Relaxed structures from a DFT study of an As dangling bond (backed by one As, one Ga and one In) near the interface of Al2O3 on As-terminated In0.5Ga0.5As(001)

They can include metastable forms and reference structures, such as a clean host or a free molecule. Learned potentials proposed many of the starting structures, and made any amorphous part.

A reaction's end (Al58As56Ga24H5In24O81, charge +1), relaxed in r2SCAN:
248
Lattice="11.849 0 0 0 11.7451 0 -0.5169 -0.4714 31.2563" pbc="T T T"
As 7.911 2.034 0.227
As 4.091 4.709 0.172
As 0.533 6.569 0.237
As 8.321 7.831 0.18
As 9.719 9.907 0.2
As 0.964 0.801 0.277
As 10.598 4.822 0.293
H 5.18 5.751 0.378
As 3.779 9.508 0.942
In 6.252 8.896 1.39
In 5.691 2.945 1.578
In 11.798 2.857 1.563
Ga 2.411 5.798 1.641
In 11.492 8.706 1.709
Ga 8.717 11.639 1.708
Ga 9.047 5.96 1.807
Ga 2.54 11.617 1.853
As 3.85 7.601 2.655
As 7.351 4.477 2.975
As 4.118 1.403 3.055
As 10.05 1.505 3.064
As 1.413 4.258 3.245
As 1.193 10.174 3.274
As 7.352 10.286 3.274
As 10.127 7.341 3.464
Ga 8.65 2.925 4.548
In 5.651 -0.023 4.646
Ga 2.837 2.867 4.634
In 5.849 5.855 4.598
Ga 2.673 8.777 4.604
In 11.529 0.049 4.664
In 11.7 5.731 4.751
Ga 8.716 8.836 4.762
As 4.163 4.426 6.034
As 1.423 1.423 6.086
As 7.303 1.455 6.052
As 9.993 4.315 6.121
As 1.435 7.276 6.129
As 7.287 7.373 6.143
As 4.072 10.215 6.082
As 10.053 10.291 6.202
Ga 2.744 -0.059 7.582
Ga 8.651 0.005 7.594
In 5.748 2.928 7.567
In 11.651 2.869 7.579
Ga 2.783 5.829 7.582
Ga 8.655 5.826 7.584
In 5.667 8.808 7.63
In 11.674 8.764 7.609
As 4.133 1.429 9.02
As 1.4 4.365 9.023
As 10.027 7.296 9.042
As 10.049 1.415 9.05
As 7.309 4.382 9.076
As 4.121 7.264 9.063
As 1.41 10.23 9.082
As 7.306 10.272 9.058
In 11.636 -0.056 10.543
Ga 2.761 2.889 10.496
Ga 8.704 2.896 10.504
In 11.607 5.79 10.517
Ga 2.754 8.71 10.533
Ga 8.67 8.787 10.533
In 5.729 -0.019 10.563
In 5.685 5.814 10.579
As 1.377 1.462 11.963
As 7.352 1.481 11.999
As 4.107 4.303 12.037
As 10.064 4.284 12.018
As 1.348 7.248 11.979
As 7.298 7.3 11.991
As 4.173 10.143 11.957
As 10.06 10.226 12.023
Ga 2.776 -0.086 13.284
Ga 8.646 5.774 13.394
Ga 8.74 0.038 13.465
Ga 2.652 5.737 13.462
In -0.209 8.713 13.505
In -0.182 2.859 13.582
In 5.776 2.902 13.552
In 5.737 8.718 13.574
As 4.125 1.298 14.778
As 1.421 10.308 14.797
As 3.998 7.176 14.902
As 9.96 7.186 14.872
As 7.4 10.326 14.88
As 7.312 4.472 15.045
As 10.117 1.392 15.117
As 1.375 4.309 15.122
Ga 8.766 8.827 16.309
Ga 2.839 8.907 16.26
In 5.606 -0.159 16.366
Ga 2.769 2.58 16.397
Ga 8.69 2.968 16.457
In 11.51 5.821 16.494
In -0.101 -0.185 16.598
In 5.496 5.769 16.557
As 0.749 8.018 17.485
As 6.577 7.998 17.513
H 8.417 0.351 17.705
As 4.546 3.564 17.739
As 2.11 0.631 17.769
As 7.314 1.394 17.752
As 10.635 9.51 17.913
As 4.667 9.632 17.861
As 9.993 4.503 18.25
H 1.086 7.745 18.937
Al 2.998 3.944 19.448
O 9.573 -0.26 19.74
O 1.393 4.647 19.783
O 6.861 5.876 19.831
Al -0.176 3.727 19.889
Al 6.9 7.814 19.913
O -0.011 1.937 19.986
Al 8.619 5.681 19.974
Al 1.571 1.039 20.086
Al 7.459 1.724 20.186
O 6.919 9.581 20.209
O 4.482 0.32 20.325
O 8.767 7.457 20.384
Al 10.39 1.02 20.499
O 9.129 2.31 20.53
Al 8.309 10.641 20.52
O 3.808 5.134 20.588
Al 5.597 10.788 20.617
O 2.745 2.484 20.66
O 6.083 2.766 20.711
Al 4.489 1.929 20.779
O 7.099 0.144 20.933
Al 5.461 5.717 20.891
Al 2.113 5.808 21.081
O 5.433 7.483 21.105
O 1.155 -0.154 21.28
O 2.605 7.484 21.448
O 11.142 3.837 21.622
O 8.724 4.92 21.602
Al 9.84 8.21 21.643
O 0.368 6.343 21.669
O -0.308 8.858 21.839
O 9.124 9.835 21.872
Al 9.335 3.294 22.028
Al 4.119 8.279 22.034
O 4.714 9.996 22.021
O 10.502 0.689 22.277
O 6.229 5.09 22.422
Al 1.051 7.813 22.442
Al 0.662 10.363 22.363
O 4.411 2.601 22.515
Al 6.173 3.287 22.468
O 1.998 4.739 22.544
O 7.792 2.516 22.651
Al 2.713 3.163 22.743
Al 0.194 4.933 22.694
Al 7.915 5.853 22.926
O 9.268 7.124 22.966
O 1.929 9.357 23.062
Al 9.749 10.815 23.202
Al 11.419 1.799 23.331
O 1.239 2.393 23.296
Al 4.789 10.921 23.583
O 5.896 0.686 23.737
O 10.102 2.949 23.691
O 4.079 7.671 23.746
O 11.414 10.663 23.818
O 8.472 -0.036 23.994
Al 7.482 1.424 24.003
O 3.533 0.441 24.137
O 1.153 7.307 24.177
O 6.105 3.094 24.323
O 7.09 7.013 24.253
Al 4.637 1.871 24.428
O 8.303 4.808 24.396
O -0.403 5.114 24.387
O 6.122 9.945 24.377
O 9.061 9.391 24.536
O 3.223 3.219 24.626
Al 8.827 7.67 24.603
Al 2.559 8.527 24.601
Al 5.388 7.141 24.797
Al 9.945 4.236 24.925
O 3.77 9.904 24.885
Al 7.711 10.394 24.942
O 0.008 1.307 24.982
Al 6.656 4.579 25.106
Al 1.544 2.302 25.212
O 5.087 5.435 25.271
Al -0.108 -0.368 25.396
Al 0.721 6.107 25.429
Al 3.019 -0.379 25.7
O 7.931 1.601 25.792
Al 3.565 4.556 25.797
O 9.688 6.931 25.888
O 2.406 5.819 25.96
Al 5.324 9.795 26.008
O 1.362 10.633 25.962
O 4.966 1.818 26.248
O 2.466 1.209 26.307
O 0.996 3.543 26.287
O 5.335 8.04 26.347
O 2.237 8.336 26.375
O 10.396 0.01 26.527
O 9.851 3.397 26.472
Al 9.545 1.61 26.623
O 7.114 10.218 26.59
Al 6.571 2.243 26.729
O 6.793 4.015 26.747
O 4.362 10.959 26.981
O 0.269 6.615 27.146
Al 10.328 7.665 27.333
O 11.186 9.226 27.336
O 3.585 3.749 27.415
Al 1.176 9.459 27.401
Al 3.549 1.935 27.522
Al 2.215 6.875 27.512
Al 1.124 3.522 28.013
Al 10.719 10.821 28.047
Al 5.224 7.532 28.063
O 8.559 8.345 28.114
O 3.889 6.409 28.234
Al 7.78 9.926 28.218
Al 9.708 3.643 28.338
Al 6.754 4.762 28.339
O 6.915 1.883 28.382
O 9.407 1.864 28.404
O 6.626 6.518 28.419
O 0.583 11.053 28.446
O -0.472 4.066 28.645
O 1.925 2.033 28.666
O 1.772 5.16 28.664
O 1.862 8.332 28.734
Al 4.787 11.096 28.728
O 9.091 11.056 28.684
O 8.447 4.824 28.754
O 10.246 6.68 28.818
O 4.478 1.22 28.908
Al 3.645 4.764 28.947
O 4.73 8.997 28.926
Al -0.035 5.794 28.961
O 6.592 11.009 29.037
Al 8.425 6.773 29.053
Al 8.025 0.716 29.209
O 5.446 3.992 29.219
Al 1.658 0.381 29.44
O 3.071 10.893 29.46
Al 5.718 2.247 29.67
Al 3.111 9.106 29.718
H 0.426 8.882 30.489
H 0.287 9.578 30.733

A reaction's end (Al58As56Ga24H5In24O81, charge +1), relaxed in r2SCAN:
248
Lattice="11.849 0 0 0 11.7451 0 -0.5169 -0.4714 31.2563" pbc="T T T"
As 0.927 0.72 0.196
As 4.12 4.667 0.184
As 7.938 2.121 0.266
As 8.117 7.703 0.255
As 10.652 4.799 0.394
H 5.231 5.684 0.398
As 0.667 6.478 0.51
As 3.484 9.317 0.606
As 9.605 9.651 0.697
In 11.813 2.733 1.572
In 5.79 8.693 1.578
Ga 2.636 11.415 1.591
In 5.68 2.929 1.738
Ga 8.524 0.033 1.776
Ga 2.623 5.678 1.915
Ga 9.001 5.894 1.855
In 11.694 8.545 1.972
As 4.084 1.254 3.015
As 10.105 1.374 3.128
As 7.386 4.392 3.126
As 4.19 7.154 3.187
As 7.275 10.151 3.201
As 1.423 4.081 3.309
As 1.406 10.106 3.319
As 10.113 7.214 3.545
Ga 8.692 2.809 4.601
In 5.665 11.638 4.647
Ga 2.85 2.688 4.695
In 5.718 5.694 4.718
Ga 2.822 8.609 4.692
In 11.599 11.592 4.694
In 11.73 5.6 4.809
Ga 8.659 8.721 4.79
As 1.427 1.268 6.147
As 7.326 1.336 6.087
As 4.172 4.17 6.175
As 10.025 4.195 6.182
As 1.462 7.159 6.177
As 7.286 7.207 6.18
As 4.14 10.123 6.151
As 10.046 10.152 6.216
Ga 8.673 -0.114 7.616
In 11.68 2.746 7.628
Ga 2.799 5.673 7.617
Ga 8.677 5.728 7.621
In 11.675 8.629 7.638
Ga 2.772 11.557 7.64
In 5.771 2.744 7.667
In 5.721 8.679 7.674
As 4.149 1.274 9.113
As 10.061 1.301 9.084
As 1.413 4.245 9.083
As 7.332 4.268 9.11
As 4.132 7.148 9.082
As 10.046 7.178 9.098
As 1.417 10.101 9.112
As 7.338 10.163 9.102
Ga 2.783 2.779 10.542
Ga 8.726 2.797 10.533
In 5.757 -0.158 10.628
In 5.705 5.712 10.595
In 11.628 5.68 10.564
Ga 2.771 8.591 10.559
Ga 8.697 8.686 10.57
In 11.658 11.583 10.564
As 1.387 1.359 11.998
As 7.37 1.388 12.031
As 1.366 7.147 12.019
As 7.306 7.208 12.016
As 4.179 10.023 12.007
As 4.124 4.216 12.068
As 10.076 4.184 12.06
As 10.08 10.139 12.055
Ga 2.791 -0.179 13.313
Ga 8.66 5.695 13.411
Ga 8.764 -0.039 13.489
Ga 2.675 5.649 13.495
In -0.184 8.635 13.524
In -0.162 2.767 13.613
In 5.796 2.823 13.569
In 5.753 8.616 13.614
As 4.135 1.229 14.795
As 1.428 10.235 14.833
As 9.969 7.123 14.88
As 7.417 10.254 14.896
As 4.006 7.091 14.951
As 7.318 4.407 15.062
As 10.13 1.319 15.152
As 1.391 4.228 15.151
Ga 2.847 8.84 16.288
Ga 8.787 8.766 16.322
In 5.624 -0.222 16.367
Ga 2.78 2.501 16.419
Ga 8.701 2.914 16.459
In 11.529 5.771 16.485
In -0.091 -0.251 16.634
In 5.522 5.7 16.595
As 0.754 7.957 17.515
As 6.582 7.962 17.51
H 8.416 0.315 17.732
As 2.122 0.569 17.801
As 7.312 1.356 17.754
As 4.554 3.487 17.78
As 10.64 9.445 17.942
As 4.668 9.593 17.876
As 9.979 4.508 18.241
H 1.078 7.661 18.966
Al 2.996 3.969 19.442
O 9.607 -0.231 19.731
O 1.397 4.68 19.752
O 6.876 5.901 19.825
Al -0.176 3.762 19.855
Al 6.916 7.855 19.9
O -0.007 1.976 19.96
Al 8.632 5.72 19.96
Al 1.568 1.072 20.084
Al 7.461 1.758 20.171
O 6.937 9.628 20.174
O 4.513 0.384 20.314
O 8.766 7.495 20.402
Al 10.397 1.067 20.484
O 9.127 2.346 20.515
Al 8.325 10.684 20.497
O 3.815 5.174 20.568
Al 5.617 10.84 20.589
Al 4.501 2.003 20.736
O 2.725 2.519 20.688
O 6.108 2.822 20.701
O 7.122 0.183 20.936
Al 5.473 5.759 20.875
Al 2.123 5.852 21.044
O 5.453 7.527 21.08
O 1.136 -0.092 21.294
O 2.63 7.532 21.405
O 11.142 3.871 21.59
O 8.75 4.975 21.594
O 0.378 6.41 21.595
Al 9.844 8.268 21.647
O -0.308 8.918 21.845
O 9.121 9.893 21.87
Al 9.334 3.337 22.006
Al 4.143 8.339 21.986
O 4.735 10.057 21.996
O 10.486 0.754 22.271
O 6.249 5.151 22.41
Al 1.077 7.871 22.38
Al 0.653 10.421 22.368
O 4.421 2.679 22.494
Al 6.185 3.349 22.451
O 1.963 4.756 22.497
O 7.799 2.572 22.647
Al 0.168 5.009 22.619
Al 2.693 3.181 22.704
Al 7.943 5.923 22.903
O 9.303 7.184 22.985
O 1.933 9.417 23.027
Al 9.739 10.894 23.185
Al 11.395 1.846 23.345
O 1.232 2.393 23.332
Al 4.801 11.006 23.55
O 5.898 0.766 23.748
O 10.094 3.009 23.676
O 4.111 7.749 23.699
O 11.407 10.763 23.817
O 8.493 0.059 24.024
Al 7.472 1.51 24.018
O 3.537 0.543 24.094
O 1.246 7.305 24.078
O 7.103 7.076 24.222
O 6.127 3.172 24.312
O 11.441 5.185 24.315
Al 4.637 1.972 24.411
O 8.333 4.883 24.375
O 6.142 10.031 24.357
Al 2.596 8.581 24.533
O 9.067 9.459 24.516
O 3.216 3.31 24.602
Al 8.822 7.738 24.616
Al 5.403 7.209 24.759
O 3.773 9.998 24.833
Al 9.962 4.301 24.896
Al 7.727 10.466 24.932
O -0.106 1.427 25.062
Al 6.686 4.672 25.069
Al 1.512 2.411 25.207
O 5.116 5.507 25.235
Al 0.845 6.075 25.303
Al -0.148 -0.281 25.402
Al 3.023 -0.265 25.639
O 7.891 1.677 25.827
Al 3.618 4.629 25.777
O 2.503 5.919 25.928
O 1.359 10.758 25.909
O 9.567 7.017 25.981
Al 5.308 9.871 25.959
O 0.979 3.718 26.23
O 2.451 1.322 26.272
O 4.941 2.001 26.251
O 5.344 8.118 26.294
O 2.273 8.454 26.294
O 10.293 -0.001 26.547
O 9.864 3.457 26.453
Al 9.542 1.669 26.564
O 7.143 10.279 26.581
O 6.826 4.148 26.721
Al 6.55 2.392 26.755
O 0.337 6.718 26.884
O 4.431 11.146 26.859
Al 10.645 7.541 27.227
O 11.208 9.243 27.287
Al 1.212 9.564 27.315
O 3.514 3.888 27.434
Al 3.506 2.072 27.51
Al 2.181 7.001 27.454
Al 1.124 3.683 27.969
Al 5.249 7.644 28.026
Al 10.751 10.807 28.001
O 3.863 6.57 28.241
Al 7.634 10.016 28.237
Al 9.697 3.702 28.302
Al 6.777 4.873 28.324
O 9.345 1.894 28.351
O 6.645 6.618 28.38
O 0.565 11.142 28.358
O 6.868 2.2 28.458
O 8.412 8.531 28.465
O 1.875 2.156 28.61
O 1.856 8.484 28.638
Al 4.785 11.298 28.615
O 11.363 4.101 28.677
O 1.695 5.319 28.696
O 8.482 4.917 28.755
O 10.362 6.773 28.823
O 4.817 9.217 28.765
O 6.64 -0.436 28.939
O 4.475 1.395 28.882
Al 3.627 4.934 28.959
O 9.194 11.047 28.955
Al 8.461 6.873 29.095
Al 7.926 0.979 29.239
O 5.405 4.211 29.208
O 3.052 11.073 29.206
Al 1.616 0.487 29.362
Al -0.08 5.728 29.366
Al 3.143 9.303 29.575
Al 5.604 2.479 29.741
H 9.288 10.617 29.846
H 9.746 9.229 30.575

A reaction's end (Al58As56Ga24H5In24O81, charge +1), relaxed in r2SCAN:
248
Lattice="11.849 0 0 0 11.7451 0 -0.5169 -0.4714 31.2563" pbc="T T T"
As 7.91 2.032 0.23
As 4.092 4.71 0.175
As 0.534 6.569 0.24
As 8.326 7.83 0.182
As 9.723 9.907 0.202
As 0.967 0.8 0.282
As 10.6 4.822 0.296
H 5.181 5.752 0.382
As 3.782 9.502 0.948
In 6.26 8.907 1.383
In 5.692 2.945 1.581
In 11.799 2.856 1.566
Ga 2.411 5.796 1.646
In 11.494 8.705 1.712
Ga 8.719 11.64 1.71
Ga 9.048 5.958 1.811
Ga 2.543 11.617 1.858
As 3.85 7.595 2.667
As 7.351 4.478 2.979
As 4.119 1.404 3.059
As 10.051 1.505 3.068
As 1.413 4.256 3.249
As 1.195 10.173 3.276
As 7.354 10.286 3.277
As 10.128 7.341 3.466
In 5.651 -0.023 4.648
Ga 2.837 2.868 4.638
Ga 8.649 2.926 4.551
In 5.837 5.87 4.584
Ga 2.671 8.776 4.61
In 11.53 0.048 4.666
In 11.7 5.731 4.754
Ga 8.716 8.835 4.765
As 4.165 4.43 6.032
As 1.423 1.423 6.089
As 7.303 1.455 6.055
As 9.994 4.315 6.124
As 1.433 7.275 6.134
As 7.285 7.372 6.142
As 4.073 10.215 6.085
As 10.054 10.291 6.205
Ga 2.744 -0.059 7.585
Ga 8.652 0.005 7.597
In 5.748 2.931 7.567
In 11.651 2.869 7.582
Ga 2.784 5.828 7.584
Ga 8.654 5.825 7.585
In 5.668 8.807 7.632
In 11.673 8.764 7.613
As 4.134 1.43 9.021
As 1.401 4.365 9.026
As 10.026 7.295 9.044
As 10.049 1.414 9.053
As 7.309 4.382 9.078
As 4.121 7.264 9.065
As 1.411 10.23 9.085
As 7.307 10.272 9.06
In 11.636 -0.057 10.546
Ga 2.761 2.889 10.498
Ga 8.704 2.895 10.506
In 11.607 5.79 10.518
Ga 2.755 8.709 10.535
Ga 8.67 8.786 10.535
In 5.729 -0.019 10.565
In 5.685 5.814 10.581
As 1.378 1.461 11.966
As 7.352 1.48 12.002
As 4.107 4.303 12.039
As 10.064 4.284 12.02
As 1.347 7.247 11.981
As 7.298 7.299 11.993
As 4.173 10.142 11.959
As 10.06 10.225 12.026
Ga 2.776 -0.087 13.287
Ga 8.646 5.773 13.396
Ga 8.739 0.037 13.467
Ga 2.652 5.736 13.464
In -0.21 8.711 13.507
In -0.183 2.858 13.585
In 5.776 2.901 13.554
In 5.737 8.717 13.576
As 4.125 1.297 14.781
As 1.421 10.307 14.799
As 3.998 7.175 14.904
As 9.959 7.185 14.875
As 7.4 10.326 14.883
As 7.311 4.471 15.047
As 10.117 1.391 15.119
As 1.375 4.308 15.125
Ga 8.766 8.827 16.313
Ga 2.839 8.906 16.262
In 5.605 -0.16 16.369
Ga 2.769 2.578 16.399
Ga 8.689 2.967 16.459
In 11.509 5.82 16.496
In -0.102 -0.186 16.601
In 5.495 5.767 16.559
As 0.748 8.017 17.486
As 6.575 7.997 17.515
H 8.416 0.352 17.708
As 4.545 3.562 17.742
As 2.109 0.631 17.773
As 7.313 1.393 17.755
As 10.634 9.509 17.917
As 4.665 9.631 17.864
As 9.992 4.502 18.252
H 1.085 7.744 18.939
Al 2.996 3.944 19.45
O 9.57 -0.259 19.743
O 1.391 4.647 19.785
O 6.858 5.875 19.833
Al -0.178 3.726 19.891
Al 6.898 7.814 19.916
O -0.013 1.936 19.989
Al 8.617 5.681 19.977
Al 1.569 1.038 20.089
Al 7.457 1.723 20.189
O 6.917 9.582 20.211
O 4.482 0.32 20.327
O 8.765 7.456 20.386
Al 10.388 1.02 20.502
O 9.128 2.309 20.533
Al 8.307 10.641 20.523
O 3.806 5.134 20.59
Al 5.595 10.788 20.621
O 2.743 2.485 20.664
O 6.082 2.766 20.714
Al 4.488 1.929 20.781
O 7.098 0.144 20.937
Al 5.46 5.717 20.894
Al 2.111 5.808 21.083
O 5.432 7.482 21.107
O 1.154 -0.155 21.283
O 2.604 7.483 21.451
O 11.14 3.838 21.624
O 8.721 4.92 21.605
Al 9.839 8.209 21.645
O 0.367 6.343 21.671
O -0.309 8.857 21.842
O 9.122 9.834 21.874
Al 9.333 3.294 22.03
Al 4.118 8.278 22.037
O 4.712 9.995 22.024
O 10.501 0.688 22.28
O 6.226 5.09 22.424
Al 1.049 7.812 22.444
Al 0.661 10.363 22.366
O 4.41 2.6 22.517
Al 6.171 3.287 22.471
O 1.997 4.738 22.546
O 7.79 2.516 22.653
Al 2.711 3.161 22.742
Al 0.193 4.933 22.696
Al 7.912 5.853 22.929
O 9.267 7.123 22.968
O 1.927 9.356 23.065
Al 9.747 10.811 23.206
Al 11.417 1.798 23.333
O 1.236 2.393 23.298
Al 4.787 10.92 23.586
O 5.894 0.685 23.74
O 10.101 2.949 23.693
O 4.078 7.671 23.749
O 11.412 10.662 23.821
O 8.47 -0.036 23.997
Al 7.48 1.423 24.006
O 3.531 0.44 24.14
O 1.152 7.306 24.18
O 6.103 3.094 24.326
O 7.088 7.014 24.254
Al 4.635 1.871 24.43
O 8.301 4.808 24.399
O -0.404 5.114 24.389
O 6.121 9.944 24.38
O 9.06 9.391 24.538
O 3.221 3.218 24.628
Al 8.826 7.669 24.605
Al 2.557 8.527 24.603
Al 5.387 7.141 24.8
Al 9.943 4.235 24.927
O 3.768 9.904 24.887
Al 7.709 10.393 24.945
O 0.007 1.307 24.984
Al 6.654 4.577 25.109
Al 1.543 2.301 25.214
O 5.086 5.434 25.274
Al -0.109 -0.369 25.398
Al 0.72 6.105 25.43
Al 3.018 -0.379 25.703
O 7.93 1.6 25.795
Al 3.564 4.555 25.8
O 9.687 6.929 25.89
O 2.405 5.818 25.963
Al 5.322 9.795 26.011
O 1.361 10.633 25.965
O 2.464 1.208 26.309
O 4.964 1.817 26.251
O 0.994 3.543 26.289
O 5.333 8.04 26.35
O 2.236 8.335 26.378
O 10.396 0.009 26.529
O 9.849 3.397 26.474
Al 9.543 1.609 26.626
O 7.113 10.218 26.593
Al 6.57 2.241 26.732
O 6.792 4.013 26.75
O 4.36 10.958 26.984
O 0.266 6.615 27.147
Al 10.332 7.661 27.334
O 11.186 9.225 27.338
O 3.583 3.749 27.417
Al 1.175 9.458 27.403
Al 3.548 1.934 27.525
Al 2.214 6.875 27.514
Al 1.123 3.522 28.015
Al 10.717 10.82 28.049
Al 5.223 7.531 28.066
O 8.558 8.345 28.116
O 3.888 6.408 28.237
Al 7.778 9.925 28.22
Al 9.706 3.643 28.34
Al 6.752 4.762 28.342
O 6.913 1.881 28.384
O 9.405 1.865 28.406
O 6.624 6.518 28.422
O 0.582 11.052 28.449
O -0.473 4.065 28.648
O 1.923 2.032 28.668
O 1.769 5.16 28.666
O 1.86 8.33 28.737
Al 4.785 11.094 28.732
O 9.089 11.056 28.685
O 8.446 4.824 28.755
O 10.245 6.68 28.821
O 4.476 1.218 28.911
Al 3.644 4.764 28.949
O 4.727 8.996 28.93
Al -0.036 5.792 28.966
O 6.59 11.007 29.04
Al 8.425 6.774 29.053
Al 8.024 0.715 29.212
O 5.445 3.99 29.221
Al 1.657 0.38 29.442
O 3.068 10.891 29.465
Al 5.717 2.245 29.673
Al 3.108 9.104 29.722
H 0.443 8.877 30.492
H 0.294 9.569 30.74

A reaction's end (Al58As56Ga24H5In24O81, charge +1), relaxed in r2SCAN:
248
Lattice="11.849 0 0 0 11.7451 0 -0.5169 -0.4714 31.2563" pbc="T T T"
As 0.919 0.738 0.22
As 7.927 2.082 0.226
As 4.157 4.718 0.225
As 10.677 4.853 0.411
H 5.276 5.729 0.417
As 8.05 7.747 0.356
As 0.715 6.512 0.624
As 3.414 9.338 0.636
As 9.582 9.7 0.662
In 11.808 2.749 1.582
In 5.717 8.754 1.631
Ga 2.631 11.467 1.615
In 5.707 2.936 1.708
Ga 8.503 0.037 1.769
Ga 9.003 5.901 1.891
Ga 2.676 5.683 1.984
In 11.668 8.64 1.972
As 4.1 1.288 3.026
As 10.086 1.39 3.128
As 7.385 4.399 3.135
As 4.189 7.19 3.247
As 7.253 10.184 3.227
As 1.422 4.09 3.33
As 1.401 10.153 3.347
As 10.12 7.261 3.541
Ga 8.695 2.826 4.612
Ga 2.851 2.7 4.711
In 5.735 5.711 4.739
Ga 2.803 8.643 4.727
In 11.584 11.631 4.712
In 5.656 11.671 4.675
In 11.73 5.632 4.811
Ga 8.645 8.746 4.799
As 7.326 1.362 6.105
As 1.427 1.288 6.166
As 4.173 4.19 6.184
As 10.028 4.222 6.186
As 1.452 7.181 6.197
As 7.293 7.227 6.198
As 4.135 10.151 6.174
As 10.038 10.174 6.224
Ga 8.67 -0.093 7.629
In 11.681 2.775 7.636
Ga 2.8 5.692 7.627
Ga 8.683 5.747 7.635
In 5.769 2.767 7.682
In 5.72 8.7 7.685
In 11.666 8.654 7.651
Ga 2.767 11.578 7.661
As 4.149 1.295 9.126
As 10.063 1.323 9.089
As 1.416 4.266 9.093
As 7.335 4.289 9.121
As 4.133 7.166 9.09
As 10.047 7.197 9.112
As 1.413 10.118 9.126
As 7.338 10.182 9.113
Ga 8.728 2.814 10.541
In 5.758 -0.139 10.638
In 11.657 -0.14 10.573
Ga 2.785 2.798 10.553
In 5.706 5.731 10.604
In 11.631 5.699 10.573
Ga 2.771 8.607 10.567
Ga 8.696 8.705 10.581
As 1.39 1.376 12.005
As 7.374 1.404 12.038
As 1.369 7.163 12.028
As 7.308 7.224 12.025
As 4.181 10.037 12.012
As 4.127 4.234 12.075
As 10.08 4.2 12.066
As 10.082 10.157 12.062
Ga 2.792 -0.166 13.316
Ga 8.663 5.709 13.416
Ga 8.767 -0.023 13.495
Ga 2.678 5.664 13.503
In -0.183 8.651 13.529
In -0.159 2.783 13.618
In 5.799 2.838 13.573
In 5.754 8.63 13.621
As 4.14 1.24 14.795
As 1.432 10.247 14.837
As 9.973 7.136 14.884
As 7.421 10.266 14.899
As 4.01 7.104 14.957
As 7.323 4.419 15.064
As 10.135 1.332 15.156
As 1.396 4.24 15.156
Ga 8.792 8.779 16.326
Ga 2.852 8.853 16.293
In 5.627 -0.212 16.368
Ga 2.786 2.51 16.418
Ga 8.705 2.927 16.461
In 11.534 5.784 16.487
In -0.088 -0.24 16.635
In 5.529 5.711 16.596
As 0.759 7.969 17.515
As 6.589 7.972 17.512
H 8.426 0.319 17.723
As 7.322 1.359 17.749
As 2.13 0.576 17.797
As 4.569 3.491 17.772
As 10.646 9.456 17.946
As 4.676 9.603 17.879
As 9.98 4.514 18.235
H 1.083 7.672 18.966
Al 3.002 3.973 19.423
O 9.606 -0.24 19.735
O 1.401 4.682 19.732
Al -0.171 3.757 19.836
O 6.881 5.901 19.818
Al 6.922 7.855 19.902
O -0.003 1.97 19.952
Al 8.636 5.719 19.962
Al 1.576 1.071 20.081
Al 7.468 1.754 20.165
O 6.941 9.627 20.18
O 4.518 0.387 20.303
O 8.768 7.492 20.413
Al 10.401 1.06 20.479
O 9.134 2.343 20.505
O 3.819 5.182 20.546
Al 8.328 10.68 20.511
Al 5.618 10.84 20.584
Al 4.513 2.008 20.715
O 2.737 2.53 20.668
O 6.121 2.826 20.689
O 7.123 0.183 20.934
Al 5.478 5.758 20.865
Al 2.127 5.867 21.015
O 5.459 7.525 21.077
O 1.142 -0.093 21.292
O 2.633 7.543 21.387
O 11.146 3.87 21.569
O 8.75 4.973 21.596
O 0.379 6.416 21.568
Al 9.846 8.261 21.661
O -0.309 8.916 21.846
O 9.122 9.885 21.883
Al 9.336 3.333 21.995
Al 4.148 8.337 21.981
O 4.735 10.054 21.989
O 10.494 0.751 22.264
Al 6.192 3.347 22.443
O 6.249 5.151 22.403
Al 1.08 7.87 22.37
Al 0.652 10.422 22.366
O 4.43 2.682 22.473
O 1.979 4.785 22.475
O 7.803 2.565 22.639
Al 0.179 5.01 22.587
Al 2.713 3.209 22.661
Al 7.937 5.922 22.904
O 9.306 7.175 23.001
O 1.93 9.413 23.024
Al 9.746 10.883 23.197
Al 11.422 1.865 23.302
O 1.251 2.435 23.269
Al 4.8 10.998 23.545
O 5.895 0.761 23.728
O 10.101 3.005 23.656
O 4.112 7.737 23.692
O 11.414 10.759 23.817
O 8.476 0.024 24.013
Al 7.48 1.483 23.997
O 3.535 0.537 24.082
O 1.26 7.286 24.062
O 7.103 7.078 24.233
O 6.122 3.167 24.299
O 11.441 5.18 24.278
Al 4.636 1.964 24.391
O 8.328 4.879 24.373
O 6.14 10.026 24.356
Al 2.593 8.58 24.526
O 9.077 9.437 24.545
O 3.227 3.321 24.581
Al 8.824 7.718 24.639
Al 5.399 7.197 24.758
O 3.769 9.992 24.82
Al 9.965 4.299 24.868
O -0.028 1.447 24.994
Al 7.726 10.439 24.952
Al 6.694 4.64 25.079
Al 1.544 2.426 25.157
O 5.138 5.494 25.261
Al 0.866 6.026 25.265
Al -0.127 -0.236 25.381
Al 3.022 -0.269 25.634
O 7.903 1.673 25.797
Al 3.626 4.62 25.779
O 2.522 5.926 25.913
O 1.353 10.786 25.928
O 9.56 6.983 26.016
Al 5.31 9.863 25.961
O 2.457 1.334 26.245
O 4.939 1.974 26.23
O 0.989 3.739 26.188
O 5.289 8.102 26.295
O 2.235 8.489 26.288
O 9.851 3.496 26.439
O 10.33 0.082 26.48
Al 9.524 1.703 26.595
O 7.116 10.213 26.593
Al 6.55 2.325 26.737
O 6.84 4.091 26.732
O 0.342 6.688 26.831
O 4.407 11.121 26.861
Al 10.688 7.552 27.185
O 11.147 9.263 27.263
Al 1.15 9.612 27.328
O 3.531 3.861 27.422
Al 2.142 7.044 27.396
Al 3.504 2.044 27.499
Al 1.073 3.636 27.931
Al 5.089 7.641 28.01
Al 10.623 10.853 27.971
O 3.749 6.536 28.24
Al 9.655 3.773 28.284
Al 6.72 4.827 28.31
Al 7.678 10.018 28.264
O 6.879 2.034 28.413
O 9.355 1.987 28.366
O 6.433 6.566 28.425
O 0.459 11.143 28.369
O 8.378 8.442 28.475
O 1.824 2.128 28.578
O 11.325 4.15 28.648
O 1.754 8.467 28.629
Al 4.73 11.223 28.628
O 8.447 5.061 28.73
O 9.039 11.123 28.696
O 1.704 5.167 28.773
O 4.664 9.169 28.779
O 4.434 1.343 28.88
Al 3.589 4.877 28.966
O 10.719 6.913 28.951
O 6.529 11.174 28.997
Al 7.987 0.822 29.197
O 5.41 4.093 29.208
Al 8.038 6.913 29.204
O 2.956 11.047 29.175
Al 1.543 0.475 29.345
Al 0.088 5.585 29.539
H 10.699 7.618 29.618
Al 3.024 9.289 29.592
Al 5.648 2.348 29.698
H 9.497 9.408 30.482
